Relaxed structures from a DFT study of the gas-phase abstraction RuCl2(CO)3 + H → RuCl(CO)3 + HCl

They can include metastable forms and fragments. Learned potentials proposed many of the starting structures.

A free molecule (3 C, 1 Cl, 3 O and 1 Ru atoms, doublet), relaxed in ωB97X-D3(BJ):
8
pbc="F F F"
Ru -0.154 0.128 -0.139
C -0.289 -1.306 -1.495
O -0.39 -2.103 -2.291
C -0.154 1.673 1.096
O -0.178 2.575 1.778
C 1.041 -0.862 0.937
O 1.764 -1.462 1.588
Cl -1.64 1.358 -1.475

The products' complex (3 C, 2 Cl, 1 H, 3 O and 1 Ru atoms, doublet), relaxed in ωB97X-D3(BJ):
10
pbc="F F F"
Ru -0.026 0.361 -0.226
C 1.455 -0.205 -1.405
O 2.325 -0.518 -2.057
C -1.325 -0.306 -1.414
O -2.114 -0.712 -2.135
C -1.4 1.091 0.991
O -2.163 1.519 1.708
Cl 0.423 -1.755 1.454
Cl 1.624 1.301 1.233
H 1.2 -0.777 1.851

The reactants' complex (3 C, 2 Cl, 1 H, 3 O and 1 Ru atoms, doublet), relaxed in ωB97X-D3(BJ):
10
pbc="F F F"
Ru 0.206 0.091 0.167
C 1.683 -0.532 -0.979
O 2.568 -0.865 -1.595
C -1.396 -0.62 -1.137
O -2.221 -0.985 -1.808
C -0.984 0.84 1.547
O -1.616 1.287 2.368
Cl 0.198 -1.937 1.264
Cl 0.195 2.114 -0.939
H 1.368 0.607 1.113

An intermediate (3 C, 2 Cl, 1 H, 3 O and 1 Ru atoms, doublet), relaxed in ωB97X-D3(BJ):
10
pbc="F F F"
Ru -0.281 -0.01 0.065
C 1.685 -0.117 0.073
O 2.804 -0.246 -0.077
C -0.357 1.504 -1.07
O -0.398 2.426 -1.741
C -0.6 -1.171 -1.386
O -0.733 -1.904 -2.248
Cl -0.673 1.29 2.205
Cl -0.667 -1.771 1.627
H -0.781 -0.001 2.552
